Relaxed point defects in Zn11Mg3O14 (R3)

Each is one defect in a periodic cell, named by the atoms that it adds and removes. Nearby atoms may have rearranged, and its site needn't be the most stable one. Unless it was free, the lattice is the bulk crystal's, which may come from another functional.

One interstitial O atom (Mg12O57Zn44, charge -2), loosely relaxed in r2SCAN+rVV10:
113
Lattice="0 9.1685 4.8962 7.9402 -4.5843 4.8962 7.9402 4.5843 -4.8962" pbc="T T T"
O 9.197 4.71 -3.597
Zn 6.29 4.249 -2.457
Zn 8.51 6.164 -2.465
Zn 11.921 2.263 -2.386
Zn 9.018 3.219 -2.415
Zn 7.942 9.169 -2.427
O 8.491 1.668 -1.209
O 5.682 2.611 -1.196
O 10.774 3.629 -1.184
O 5.112 5.56 -1.195
O 10.2 6.511 -1.219
O 7.367 7.513 -1.216
O 7.899 4.589 -1.112
Zn 5.156 0.987 0.013
Zn 13.036 0.961 0.026
Zn 2.213 2.026 -0.029
Zn 10.197 1.97 0.002
Mg 7.358 2.975 0.026
Zn 12.488 3.914 0.001
Zn 4.554 3.99 -0.031
Mg 9.638 4.913 -0.006
Mg 6.823 5.919 0.012
Zn 9.083 7.862 0
Zn 6.249 8.843 -0.02
Zn 8.507 10.835 0.025
O 3.425 0.832 0.682
O 5.104 10.122 1.089
O 12.449 -0.7 1.207
O 9.651 0.303 1.182
O 6.845 1.342 1.205
O 11.877 2.284 1.237
O 1.095 3.291 1.186
O 9.074 3.285 1.192
O 14.19 4.259 1.2
O 6.391 4.376 1.239
O 11.322 5.246 1.194
O 3.314 5.415 1.209
O 8.55 6.248 1.182
O 5.7 7.196 1.216
O 10.795 8.214 1.219
O 7.946 9.16 1.225
O 10.228 11.122 1.198
O 7.228 11.996 1.227
O 14.653 1.352 1.261
O 4.785 -0.991 1.361
O 4.173 2.916 1.466
Zn 9.072 -1.325 2.421
Zn 11.358 0.627 2.428
Zn 8.519 1.608 2.424
Zn 13.6 2.641 2.445
Zn 10.746 3.584 2.421
Zn 5.05 5.483 2.42
Zn 13.027 5.555 2.424
Zn 10.23 6.575 2.418
Zn 7.402 7.515 2.438
Zn 4.553 8.432 2.387
Zn 12.5 8.486 2.43
Zn 9.634 9.526 2.429
Zn 6.731 10.431 2.433
Zn 3.969 11.417 2.44
Zn 6.271 -0.34 2.451
Zn 3.472 0.655 2.529
Zn 5.736 2.692 2.494
Zn 2.774 3.65 2.489
Zn 7.968 4.614 2.462
Zn 2.289 6.622 2.451
O 3.384 9.716 3.223
O 10.174 1.909 3.618
O 12.451 3.933 3.633
O 9.655 4.92 3.637
O 9.113 7.898 3.637
O 8.476 -2.924 3.683
O 10.733 -0.966 3.671
O 7.916 -0.012 3.71
O 5.135 0.994 3.707
O 7.376 2.917 3.701
O 1.722 4.892 3.7
O 6.841 5.927 3.693
O 14.751 5.889 3.661
O 3.99 6.873 3.746
O 11.912 6.88 3.691
O 1.163 7.816 3.664
O 6.251 8.829 3.697
O 14.182 8.78 3.7
O 11.342 9.813 3.692
O 5.717 -2.018 3.782
O 4.57 4.029 3.841
Mg 7.357 -1.659 4.922
Mg 9.641 0.343 4.898
Mg 6.797 1.294 4.902
Zn 3.978 2.33 4.874
Zn 11.895 2.305 4.863
Zn 9.066 3.244 4.872
Zn 6.262 4.259 4.925
Mg 11.33 5.233 4.879
Mg 3.42 5.271 4.933
Zn 8.531 6.222 4.873
Mg 5.715 7.154 4.894
Mg 13.594 7.164 4.881
Mg 10.77 8.194 4.87
Mg 2.845 8.274 4.933
Zn 15.805 9.129 4.851
Zn 7.944 9.16 4.878
O 10.731 3.597 5.955
O 10.207 6.593 5.994
O 8.471 1.594 6.075
O 5.696 2.558 6.127
O 7.942 4.565 6.145
O 5.143 5.49 6.149
O 7.442 7.495 6.09
Zn 7.401 2.908 7.328
Zn 9.61 4.931 7.272
Zn 6.77 5.915 7.346

One interstitial O atom (Mg12O57Zn44, charge -1, atomic moments summing to 0.9 μB), relaxed in r2SCAN+rVV10:
113
Lattice="0 9.1685 4.8962 7.9402 -4.5843 4.8962 7.9402 4.5843 -4.8962" pbc="T T T"
Zn 9.017 3.225 -2.453
Zn 6.255 4.253 -2.475
Zn 8.523 6.15 -2.487
Zn 7.924 9.166 -2.426
O 8.472 1.656 -1.217
O 5.684 2.613 -1.209
O 10.763 3.597 -1.19
O 7.93 4.581 -1.176
O 5.138 5.569 -1.225
O 10.202 6.496 -1.231
O 7.371 7.51 -1.229
Zn 5.2 0.917 -0.066
Zn 2.139 1.967 -0.09
Zn 4.561 3.997 -0.101
Zn 13.041 0.965 0.004
Zn 10.192 1.961 0.002
Mg 7.364 2.972 0.016
Zn 12.486 3.911 0.012
Mg 9.635 4.905 0.001
Mg 6.832 5.919 -0.004
Zn 9.074 7.852 0.007
Zn 6.235 8.838 -0.003
Zn 8.508 10.806 0.007
O 3.64 1.389 0.883
O 4.596 -0.886 1.24
O 12.456 -0.691 1.201
O 1.497 0.147 1.205
O 9.647 0.297 1.189
O 6.833 1.334 1.21
O 14.721 1.327 1.214
O 11.906 2.278 1.233
O 1.1 3.276 1.184
O 9.08 3.274 1.185
O 14.191 4.246 1.196
O 6.415 4.374 1.215
O 11.325 5.235 1.188
O 3.317 5.438 1.188
O 8.551 6.241 1.176
O 5.7 7.202 1.204
O 10.787 8.203 1.228
O 7.935 9.157 1.232
O 5.075 10.143 1.16
O 10.205 11.1 1.2
O 7.273 12.047 1.212
O 4.237 3.118 1.535
Zn 9.046 -1.31 2.418
Zn 6.223 -0.347 2.414
Zn 11.355 0.63 2.42
Zn 8.523 1.606 2.432
Zn 13.619 2.63 2.438
Zn 10.748 3.577 2.424
Zn 5.043 5.457 2.408
Zn 13.02 5.553 2.432
Zn 10.223 6.566 2.424
Zn 7.385 7.492 2.437
Zn 4.531 8.432 2.403
Zn 12.49 8.479 2.43
Zn 9.63 9.505 2.443
Zn 6.762 10.441 2.417
Zn 5.784 2.645 2.517
Zn 2.704 3.617 2.509
Zn 7.963 4.607 2.472
Zn 2.28 6.596 2.45
Zn 3.955 11.402 2.466
Zn 11.912 11.411 2.475
Zn 3.426 0.544 2.552
O 3.359 9.686 3.462
O 10.187 1.918 3.627
O 9.653 4.915 3.648
O 8.459 -2.939 3.661
O 5.693 -1.984 3.722
O 10.754 -0.977 3.67
O 7.933 -0.02 3.708
O 5.146 0.977 3.683
O 7.396 2.909 3.709
O 12.45 3.935 3.651
O 1.712 4.881 3.704
O 6.83 5.919 3.698
O 14.73 5.878 3.688
O 3.976 6.853 3.724
O 11.903 6.873 3.709
O 1.142 7.806 3.653
O 9.102 7.874 3.663
O 6.246 8.807 3.682
O 14.171 8.784 3.694
O 11.332 9.808 3.698
O 4.58 4.016 3.865
Mg 7.35 -1.649 4.897
Mg 9.649 0.336 4.9
Mg 6.806 1.286 4.903
Zn 3.977 2.317 4.866
Zn 11.904 2.317 4.87
Zn 9.082 3.245 4.89
Zn 6.26 4.257 4.93
Mg 11.327 5.238 4.877
Mg 3.41 5.253 4.929
Zn 8.515 6.218 4.888
Mg 5.68 7.145 4.884
Mg 13.591 7.172 4.892
Mg 2.857 8.237 4.921
Mg 10.77 8.185 4.885
Zn 15.834 9.111 4.869
Zn 7.951 9.157 4.873
O 10.745 3.643 6.014
O 8.471 1.592 6.086
O 5.69 2.551 6.132
O 7.933 4.568 6.135
O 10.206 6.573 6.053
O 7.369 7.519 6.099
O 5.119 5.533 6.154
Zn 7.385 2.899 7.335
Zn 9.624 4.904 7.29
Zn 6.77 5.878 7.349

One interstitial Mg atom (Mg13O56Zn44, charge +2), loosely relaxed in r2SCAN+rVV10:
113
Lattice="0 9.1685 4.8962 7.9402 -4.5843 4.8962 7.9402 4.5843 -4.8962" pbc="T T T"
Zn 9.024 3.315 -2.51
Zn 6.239 4.278 -2.467
Zn 8.459 6.238 -2.471
Zn 3.983 2.292 -2.441
O 8.532 1.704 -1.278
O 10.856 3.678 -1.258
O 5.696 2.646 -1.245
O 7.96 4.609 -1.199
O 5.125 5.579 -1.219
O 10.185 6.553 -1.241
O 7.344 7.536 -1.22
Mg 7.384 3.002 -0.054
Zn 13.031 0.933 0.022
Zn 5.1 1.019 -0.042
Zn 2.244 1.995 -0.05
Zn 10.203 1.991 -0.027
Zn 4.542 3.944 -0.003
Mg 9.629 4.956 -0.018
Mg 6.794 5.915 -0.009
Zn 9.053 7.866 -0.027
Zn 6.214 8.847 -0.005
Zn 8.461 10.819 -0.043
Zn 12.387 3.964 0.413
O 4.465 -0.598 1.128
O 6.832 1.443 1.109
O 10.151 11.162 1.112
O 12.439 -0.665 1.189
O 1.694 0.332 1.187
O 9.565 0.306 1.216
O 14.747 1.325 1.222
O 3.942 2.329 1.2
O 1.104 3.297 1.191
O 9.099 3.33 1.152
O 6.259 4.291 1.179
O 14.176 4.264 1.181
O 3.363 5.26 1.199
O 11.264 5.324 1.217
O 8.487 6.231 1.18
O 5.657 7.198 1.191
O 10.777 8.262 1.202
O 7.903 9.173 1.212
O 5.072 10.169 1.176
O 7.323 12.133 1.18
O 11.854 2.265 1.252
Zn 6.872 -0.097 2.211
Mg 3.236 0.858 2.335
Zn 11.656 11.018 2.305
Zn 9.164 -1.365 2.43
Zn 8.627 1.77 2.414
Zn 5.666 2.683 2.404
Zn 2.78 3.651 2.411
Zn 7.91 4.625 2.449
Zn 5.069 5.584 2.419
Zn 2.253 6.587 2.416
Zn 10.181 6.585 2.433
Zn 7.343 7.505 2.417
Zn 12.494 8.419 2.415
Zn 4.526 8.514 2.421
Zn 9.535 9.458 2.39
Zn 6.761 10.489 2.407
Zn 11.361 0.636 2.459
Zn 13.615 2.613 2.486
Zn 10.706 3.614 2.519
Zn 15.864 4.6 2.457
Zn 13.035 5.621 2.489
Zn 4.818 -0.8 2.989
O 5.11 1.015 3.598
O 7.372 2.921 3.636
O 4.506 3.941 3.649
O 12.435 3.966 3.633
O 1.138 7.889 3.643
O 14.146 8.78 3.638
O 8.509 -2.92 3.653
O 10.775 -0.949 3.673
O 10.206 1.946 3.685
O 1.686 4.924 3.66
O 9.622 4.922 3.675
O 6.765 5.912 3.673
O 14.714 5.908 3.67
O 3.951 6.895 3.691
O 11.885 6.882 3.708
O 9.084 7.857 3.655
O 6.245 8.838 3.668
O 3.396 9.831 3.658
O 11.275 9.777 3.728
O 5.786 -2.154 3.762
O 7.965 0 3.765
Zn 7.988 9.209 4.737
Mg 3.369 5.226 4.793
Mg 2.796 8.213 4.841
Mg 7.383 -1.652 4.905
Mg 9.642 0.344 4.894
Mg 6.791 1.317 4.868
Zn 3.949 2.32 4.86
Zn 11.903 2.303 4.882
Zn 9.047 3.283 4.904
Zn 6.225 4.257 4.859
Mg 11.32 5.247 4.887
Zn 8.484 6.223 4.87
Mg 5.643 7.226 4.874
Mg 13.594 7.211 4.889
Mg 10.749 8.18 4.894
O 8.479 1.628 6.081
O 5.661 2.583 6.056
O 10.766 3.637 6.079
O 7.901 4.596 6.098
O 5.053 5.583 6.051
O 10.211 6.557 6.066
O 7.321 7.508 6.069
Zn 7.391 2.938 7.318
Zn 9.632 4.938 7.313
Zn 6.785 5.861 7.313
Zn 7.923 4.595 9.752

One interstitial Zn atom (Mg12O56Zn45, charge +2), loosely relaxed in r2SCAN+rVV10:
113
Lattice="0 9.1685 4.8962 7.9402 -4.5843 4.8962 7.9402 4.5843 -4.8962" pbc="T T T"
Zn 9.047 3.279 -2.46
Zn 6.252 4.242 -2.456
Zn 8.513 6.197 -2.472
Zn 3.971 2.292 -2.427
O 8.494 1.674 -1.222
O 5.684 2.62 -1.21
O 10.766 3.651 -1.204
O 7.934 4.594 -1.195
O 5.126 5.56 -1.223
O 10.165 6.532 -1.236
O 7.344 7.541 -1.227
Zn 7.939 0.031 -0.014
Zn 5.104 0.988 -0.021
Zn 2.275 1.965 -0.019
Zn 10.184 1.997 0.026
Mg 7.374 2.953 -0.025
Zn 4.537 3.925 -0.018
Zn 12.478 3.921 -0.001
Mg 9.624 4.914 -0.014
Mg 6.788 5.891 -0.018
Zn 9.074 7.865 0
Zn 8.54 10.814 0.021
Zn 13.054 1.018 0.091
Zn 6.258 8.815 0.078
O 4.544 -0.659 1.174
O 12.48 -0.661 1.203
O 1.716 0.3 1.193
O 9.657 0.322 1.214
O 6.828 1.338 1.19
O 14.781 1.319 1.201
O 1.129 3.272 1.178
O 9.045 3.309 1.207
O 14.226 4.214 1.15
O 6.246 4.266 1.176
O 3.373 5.242 1.192
O 11.288 5.211 1.208
O 8.459 6.205 1.154
O 5.668 7.168 1.203
O 10.774 8.285 1.195
O 7.956 9.161 1.243
O 5.093 10.153 1.204
O 10.254 11.156 1.207
O 7.356 12.107 1.208
O 3.973 2.293 1.262
O 11.914 2.319 1.253
Zn 11.907 6.909 1.907
Zn 9.083 -1.292 2.441
Zn 6.261 -0.313 2.421
Zn 3.397 0.61 2.36
Zn 8.521 1.612 2.438
Zn 5.719 2.637 2.358
Zn 2.8 3.633 2.365
Zn 5.084 5.577 2.423
Zn 2.283 6.571 2.437
Zn 7.301 7.566 2.448
Zn 4.522 8.511 2.439
Zn 6.787 10.482 2.45
Zn 3.945 -2.17 2.468
Zn 11.353 0.639 2.456
Zn 13.627 2.534 2.454
Zn 10.741 3.575 2.467
Zn 0.106 4.548 2.47
Zn 7.854 4.506 2.472
Zn 9.635 9.543 2.46
Zn 13.353 5.2 2.575
Zn 9.734 6.44 2.6
Zn 12.628 9.01 2.594
O 8.503 -2.93 3.673
O 5.676 -2.007 3.669
O 10.775 -0.974 3.687
O 7.941 -0.017 3.702
O 5.154 0.939 3.652
O 10.188 1.933 3.678
O 7.343 2.909 3.686
O 12.435 3.916 3.714
O 4.546 3.985 3.654
O 1.745 4.908 3.687
O 9.63 4.862 3.733
O 6.838 5.917 3.67
O 14.778 5.901 3.718
O 3.984 6.884 3.7
O 1.167 7.853 3.678
O 9.085 7.904 3.706
O 6.227 8.83 3.669
O 14.206 8.803 3.705
O 3.397 9.816 3.686
O 11.305 9.859 3.733
O 11.897 6.873 3.808
Zn 3.985 2.286 4.452
Mg 7.389 -1.657 4.878
Mg 9.643 0.321 4.873
Mg 6.824 1.285 4.876
Zn 11.888 2.274 4.886
Zn 9.061 3.236 4.924
Zn 6.246 4.258 4.894
Mg 11.331 5.225 4.921
Mg 3.414 5.267 4.876
Mg 5.682 7.228 4.874
Mg 13.622 7.199 4.913
Mg 2.84 8.189 4.871
Mg 10.767 8.203 4.919
Zn 0.025 9.156 4.883
Zn 8.469 6.215 4.984
O 5.12 5.628 6.04
O 8.499 1.591 6.101
O 5.736 2.574 6.08
O 10.775 3.619 6.112
O 7.918 4.574 6.147
O 10.208 6.556 6.101
O 7.346 7.558 6.099
Zn 6.877 5.948 7.346
Zn 7.408 2.925 7.356
Zn 9.651 4.925 7.351

O in place of one Mg atom (Mg11O57Zn44, charge +2), loosely relaxed in r2SCAN+rVV10:
112
Lattice="0 9.1685 4.8962 7.9402 -4.5843 4.8962 7.9402 4.5843 -4.8962" pbc="T T T"
Zn 9.042 3.277 -2.452
Zn 3.941 2.287 -2.42
Zn 6.189 4.152 -2.369
Zn 8.61 6.217 -2.384
O 5.166 5.588 -1.294
O 7.366 7.494 -1.283
O 8.455 1.656 -1.232
O 5.65 2.59 -1.18
O 10.732 3.611 -1.209
O 7.908 4.602 -1.218
O 10.233 6.5 -1.185
Zn 12.957 0.979 -0.075
Zn 7.937 -0.002 0.021
Zn 5.101 0.948 0.027
Zn 2.228 1.97 0.004
Zn 10.186 1.975 -0.009
Mg 7.355 2.94 0.012
Zn 4.513 3.917 0.025
Zn 12.534 3.909 0.002
Mg 9.641 4.898 0.014
Mg 6.794 5.894 -0.016
Zn 11.928 6.848 0.012
Zn 9.081 7.847 0.002
Zn 6.238 8.869 0.005
Zn 8.51 10.784 -0.014
O 14.864 1.614 0.991
O 4.501 -0.675 1.196
O 12.516 -0.617 1.192
O 1.644 0.332 1.198
O 9.684 0.327 1.182
O 6.79 1.328 1.201
O 11.973 2.296 1.214
O 9.05 3.282 1.204
O 6.238 4.27 1.184
O 11.301 5.231 1.232
O 3.392 5.256 1.182
O 8.484 6.21 1.18
O 5.681 7.194 1.181
O 10.78 8.202 1.203
O 7.931 9.174 1.202
O 5.096 10.185 1.219
O 10.209 11.14 1.197
O 7.328 12.193 1.225
O 3.964 2.269 1.252
O 1.281 3.293 1.31
O 14.088 4.385 1.332
Zn 11.351 0.649 2.439
Zn 8.527 1.643 2.419
Zn 5.691 2.622 2.444
Zn 10.741 3.618 2.446
Zn 5.101 5.57 2.437
Zn 2.279 6.526 2.424
Zn 10.198 6.564 2.437
Zn 7.381 7.508 2.448
Zn 4.553 8.493 2.448
Zn 12.477 8.515 2.421
Zn 9.605 9.506 2.442
Zn 11.855 11.453 2.416
Zn 9.019 -1.291 2.506
Zn 6.301 -0.354 2.535
Zn 3.454 0.615 2.467
Zn 13.547 2.731 2.498
Zn 2.873 3.593 2.477
Zn 7.926 4.595 2.473
Zn 13.007 5.624 2.477
Zn 6.772 10.445 2.468
O 8.603 -3.073 3.565
O 5.519 -2.01 3.583
O 7.999 0.122 3.612
O 10.773 -0.972 3.691
O 5.139 0.967 3.7
O 10.25 1.972 3.68
O 7.341 2.969 3.7
O 4.502 3.926 3.654
O 12.448 3.971 3.721
O 1.72 4.883 3.678
O 9.651 4.929 3.689
O 6.794 5.907 3.695
O 14.746 5.934 3.705
O 3.971 6.859 3.701
O 11.931 6.889 3.709
O 1.172 7.809 3.668
O 9.083 7.868 3.668
O 6.23 8.8 3.683
O 14.185 8.863 3.715
O 3.386 9.795 3.69
O 11.296 9.792 3.655
Zn 0.055 9.091 4.812
Mg 9.611 0.301 4.875
Mg 6.829 1.261 4.885
Zn 11.907 2.291 4.888
Zn 9.063 3.267 4.872
Zn 6.239 4.268 4.896
Mg 3.4 5.228 4.887
Mg 11.338 5.263 4.903
Zn 8.515 6.234 4.914
Mg 5.67 7.198 4.911
Mg 13.622 7.223 4.911
Mg 2.838 8.178 4.882
Mg 10.762 8.191 4.898
O 7.317 -1.955 5.142
O 8.511 1.601 6.084
O 5.687 2.624 6.11
O 10.778 3.653 6.117
O 7.961 4.568 6.141
O 5.093 5.551 6.077
O 10.245 6.576 6.088
O 7.349 7.524 6.124
Zn 7.93 -0.019 7.308
Zn 7.398 2.92 7.315
Zn 9.681 4.904 7.298
Zn 6.793 5.911 7.38

O in place of one Mg atom (Mg11O57Zn44, charge -2), loosely relaxed in r2SCAN+rVV10:
112
Lattice="0 9.1685 4.8962 7.9402 -4.5843 4.8962 7.9402 4.5843 -4.8962" pbc="T T T"
Zn 8.481 6.259 -2.526
Zn 3.984 2.274 -2.411
Zn 9.021 3.29 -2.446
Zn 6.243 4.236 -2.42
O 8.48 1.628 -1.209
O 5.726 2.592 -1.206
O 10.702 3.604 -1.203
O 5.144 5.573 -1.198
O 10.145 6.503 -1.19
O 7.361 7.519 -1.196
O 7.934 4.56 -1.145
Zn 7.95 -0.019 0.029
Zn 5.084 0.977 0.003
Zn 13.1 1.011 0.037
Zn 10.248 1.949 -0.023
Zn 2.168 2.007 -0.009
Mg 7.372 2.923 0.003
Zn 4.575 3.908 0.033
Zn 12.588 3.882 0.001
Mg 9.627 4.894 0.006
Mg 6.812 5.888 -0.008
Zn 4.004 6.875 -0.011
Zn 11.858 6.857 0.031
Zn 9.057 7.855 -0.016
Zn 6.24 8.848 -0.019
Zn 8.503 10.801 -0.007
O 9.717 0.309 1.128
O 4.52 -0.673 1.181
O 12.476 -0.69 1.189
O 1.717 0.305 1.204
O 6.813 1.299 1.227
O 11.9 2.286 1.247
O 9.042 3.282 1.21
O 6.263 4.243 1.209
O 11.243 5.234 1.246
O 3.422 5.276 1.242
O 8.479 6.192 1.21
O 5.7 7.18 1.226
O 10.771 8.197 1.204
O 7.94 9.149 1.249
O 5.093 10.159 1.217
O 10.22 11.136 1.195
O 7.366 12.084 1.221
O 14.728 1.206 1.314
O 4.004 2.268 1.252
O 1.271 3.31 1.297
O 14.016 4.373 1.401
Zn 9.106 -1.452 2.388
Zn 6.109 -0.388 2.415
Zn 8.559 1.696 2.36
Zn 13.656 2.635 2.39
Zn 5.093 5.554 2.448
Zn 10.189 6.553 2.448
Zn 4.552 8.488 2.449
Zn 11.808 11.412 2.444
Zn 3.372 0.646 2.47
Zn 11.366 0.621 2.456
Zn 5.663 2.595 2.479
Zn 2.845 3.558 2.502
Zn 10.799 3.596 2.458
Zn 7.934 4.573 2.481
Zn 12.969 5.599 2.517
Zn 2.265 6.534 2.466
Zn 7.387 7.502 2.452
Zn 12.495 8.536 2.452
Zn 9.613 9.491 2.453
Zn 6.794 10.441 2.455
O 8.545 0.073 3.462
O 8.586 -3.051 3.569
O 5.42 -2.087 3.603
O 11.288 9.729 3.647
O 10.905 -1.003 3.724
O 4.986 1.023 3.73
O 10.281 1.982 3.696
O 7.337 2.871 3.697
O 4.502 3.947 3.68
O 1.712 4.919 3.706
O 9.633 4.892 3.707
O 6.78 5.874 3.682
O 14.753 5.922 3.721
O 3.971 6.875 3.728
O 11.911 6.857 3.734
O 1.168 7.832 3.689
O 9.079 7.816 3.687
O 6.242 8.786 3.693
O 14.183 8.808 3.696
O 3.423 9.794 3.687
O 12.44 3.949 3.758
O 7.24 -0.306 3.991
Zn 7.924 -4.492 4.898
Zn 9.064 3.219 4.885
Zn 6.222 4.243 4.927
Mg 3.392 5.23 4.896
Mg 11.329 5.221 4.92
Zn 8.482 6.179 4.907
Mg 5.665 7.173 4.902
Mg 13.633 7.208 4.917
Mg 2.825 8.198 4.892
Mg 10.793 8.177 4.879
Mg 9.747 0.297 4.984
Mg 6.7 1.301 4.998
O 8.488 1.582 6.076
O 5.657 2.639 6.14
O 10.775 3.618 6.139
O 7.927 4.543 6.107
O 5.084 5.558 6.065
O 10.243 6.55 6.066
O 7.336 7.503 6.106
Zn 7.901 -0.072 7.261
Zn 9.648 4.863 7.332
Zn 7.397 2.937 7.374
Zn 6.78 5.963 7.462

O in place of one Mg atom (Mg11O57Zn44, charge -4), loosely relaxed in r2SCAN+rVV10:
112
Lattice="0 9.1685 4.8962 7.9402 -4.5843 4.8962 7.9402 4.5843 -4.8962" pbc="T T T"
Zn 8.522 6.244 -2.504
Zn 3.958 2.284 -2.411
Zn 8.975 3.342 -2.436
Zn 6.178 4.233 -2.402
O 8.523 1.656 -1.209
O 5.704 2.6 -1.199
O 10.738 3.619 -1.197
O 10.22 6.474 -1.208
O 7.378 7.495 -1.19
O 7.963 4.564 -1.096
O 5.112 5.5 -1.137
Zn 13.226 1.255 -0.195
Zn 6.241 8.854 -0.073
Zn 5.138 0.939 0.043
Zn 10.222 1.924 0.029
Zn 2.18 1.991 -0.009
Mg 7.38 2.951 0.005
Zn 4.535 3.913 0.03
Mg 9.616 4.918 0.016
Mg 6.792 5.9 -0.029
Zn 9.068 7.841 0
Zn 8.493 10.841 0.038
Zn 7.916 -0.004 0.062
O 13.917 3.045 0.075
Zn 12.313 4.014 0.096
O 4.41 -0.637 1.075
O 10.192 11.114 1.146
O 12.447 -0.725 1.236
O 1.722 0.29 1.206
O 9.662 0.277 1.198
O 6.853 1.397 1.156
O 3.992 2.268 1.187
O 9.061 3.294 1.23
O 6.271 4.27 1.214
O 3.391 5.271 1.202
O 11.268 5.268 1.224
O 8.503 6.203 1.2
O 5.703 7.189 1.204
O 10.762 8.193 1.182
O 5.1 10.147 1.221
O 11.78 2.241 1.316
O 1.265 3.303 1.295
O 7.945 9.135 1.267
O 7.364 12.081 1.294
O 14.819 1.078 1.414
O 14.297 4.749 1.665
Zn 13.879 2.81 2.035
Zn 11.697 11.514 2.339
Zn 3.492 0.621 2.414
Zn 8.517 1.619 2.414
Zn 5.718 2.549 2.42
Zn 2.864 3.547 2.426
Zn 5.1 5.564 2.43
Zn 2.299 6.582 2.408
Zn 10.218 6.593 2.444
Zn 4.576 8.491 2.445
Zn 12.541 8.666 2.386
Zn 9.039 -1.307 2.478
Zn 11.427 0.636 2.451
Zn 10.795 3.562 2.498
Zn 0.118 4.578 2.482
Zn 7.943 4.582 2.463
Zn 7.388 7.517 2.457
Zn 9.626 9.495 2.462
Zn 6.785 10.443 2.46
Zn 12.981 5.711 2.575
O 5.521 -2.351 2.82
Zn 6.388 -0.72 3.183
O 8.597 -3.02 3.571
O 4.476 3.879 3.56
O 6.815 5.917 3.641
O 3.413 9.824 3.649
O 10.755 -0.971 3.692
O 8.035 0.151 3.669
O 5.155 0.994 3.704
O 10.212 1.943 3.711
O 7.355 2.948 3.701
O 12.433 3.967 3.723
O 1.697 4.914 3.699
O 9.666 4.921 3.681
O 3.947 6.873 3.664
O 11.911 6.893 3.74
O 1.163 7.869 3.674
O 9.135 7.864 3.656
O 6.246 8.793 3.693
O 14.185 8.805 3.717
O 11.323 9.781 3.672
O 14.769 6.025 3.892
Zn 11.962 2.291 4.83
Zn 6.253 4.228 4.828
Mg 3.367 5.2 4.802
Mg 2.808 8.221 4.83
Zn 7.919 -4.468 4.895
Mg 9.629 0.294 4.905
Zn 4.002 2.316 4.901
Zn 9.106 3.251 4.877
Mg 11.358 5.243 4.917
Zn 8.548 6.232 4.867
Mg 10.809 8.205 4.908
Mg 6.835 1.279 4.99
Mg 5.664 7.188 5.032
Mg 13.623 7.269 4.972
O 5.027 5.4 5.785
O 7.471 7.501 6.017
O 8.586 1.678 6.095
O 5.676 2.695 6.108
O 10.816 3.645 6.103
O 7.981 4.526 6.088
O 10.256 6.548 6.059
Zn 6.983 5.764 7.247
Zn 9.696 4.91 7.309
Zn 7.387 2.862 7.378

O in place of one Mg atom (Mg11O57Zn44, charge -1, atomic moments summing to 0.9 μB), loosely relaxed in r2SCAN+rVV10:
112
Lattice="0 9.1685 4.8962 7.9402 -4.5843 4.8962 7.9402 4.5843 -4.8962" pbc="T T T"
Zn 8.48 6.259 -2.525
Zn 3.989 2.27 -2.414
Zn 9.021 3.293 -2.442
Zn 6.247 4.235 -2.42
O 8.484 1.628 -1.201
O 5.721 2.593 -1.202
O 10.716 3.603 -1.206
O 5.136 5.568 -1.195
O 10.16 6.504 -1.19
O 7.361 7.519 -1.201
O 7.936 4.562 -1.146
Zn 5.082 0.976 -0.001
Zn 13.103 1.014 0.035
Zn 10.239 1.947 -0.02
Zn 2.168 2.001 -0.008
Mg 7.372 2.923 0.004
Zn 4.574 3.907 0.029
Zn 12.553 3.883 0.011
Mg 9.628 4.897 0.004
Mg 6.81 5.888 -0.006
Zn 4.003 6.874 -0.013
Zn 11.86 6.86 0.028
Zn 9.057 7.854 -0.012
Zn 6.24 8.844 -0.014
Zn 8.503 10.803 -0.003
O 4.506 -0.675 1.178
O 12.475 -0.694 1.194
O 1.713 0.307 1.206
O 9.702 0.302 1.159
O 6.821 1.289 1.248
O 4.003 2.268 1.25
O 11.898 2.282 1.245
O 9.046 3.28 1.209
O 6.264 4.239 1.212
O 11.26 5.234 1.238
O 3.428 5.275 1.242
O 8.482 6.193 1.209
O 5.698 7.181 1.224
O 10.772 8.197 1.209
O 7.941 9.152 1.248
O 5.094 10.155 1.214
O 10.222 11.138 1.2
O 7.369 12.083 1.219
O 14.725 1.208 1.312
O 1.273 3.313 1.298
O 14.02 4.384 1.389
Zn 9.128 -1.459 2.368
Zn 6.091 -0.387 2.39
Zn 8.566 1.701 2.362
Zn 13.658 2.636 2.387
Zn 5.094 5.558 2.447
Zn 10.188 6.553 2.447
Zn 4.551 8.488 2.448
Zn 11.81 11.41 2.445
Zn 3.369 0.649 2.464
Zn 11.381 0.618 2.454
Zn 5.667 2.604 2.474
Zn 2.848 3.562 2.503
Zn 10.797 3.596 2.456
Zn 7.935 4.577 2.48
Zn 12.971 5.6 2.521
Zn 2.268 6.537 2.47
Zn 7.388 7.505 2.452
Zn 12.493 8.534 2.454
Zn 9.613 9.489 2.455
Zn 6.795 10.44 2.455
O 8.512 0.047 3.488
O 8.587 -3.038 3.561
O 5.433 -2.065 3.594
O 10.88 -0.999 3.719
O 5.016 1.01 3.723
O 10.254 1.959 3.69
O 7.345 2.857 3.696
O 4.503 3.941 3.684
O 12.441 3.939 3.743
O 1.709 4.922 3.71
O 9.637 4.885 3.699
O 6.78 5.873 3.687
O 14.754 5.919 3.716
O 3.97 6.874 3.726
O 11.917 6.853 3.73
O 1.163 7.835 3.687
O 9.081 7.819 3.691
O 6.239 8.791 3.698
O 14.181 8.816 3.698
O 11.296 9.744 3.658
O 3.42 9.798 3.684
O 7.232 -0.32 3.993
Zn 7.926 -4.487 4.896
Zn 9.062 3.226 4.892
Zn 6.221 4.249 4.926
Mg 3.39 5.231 4.898
Mg 11.332 5.216 4.916
Zn 8.486 6.18 4.901
Mg 5.663 7.175 4.899
Mg 13.633 7.209 4.919
Mg 2.819 8.2 4.888
Mg 10.794 8.178 4.881
Zn 7.946 9.144 4.92
Mg 9.758 0.302 4.998
Mg 6.698 1.32 5.011
O 8.486 1.58 6.075
O 5.653 2.643 6.138
O 10.774 3.611 6.13
O 7.921 4.547 6.105
O 5.076 5.565 6.073
O 10.247 6.545 6.057
O 7.335 7.51 6.118
Zn 7.91 -0.067 7.272
Zn 9.652 4.863 7.328
Zn 7.399 2.941 7.378
Zn 6.785 5.947 7.446
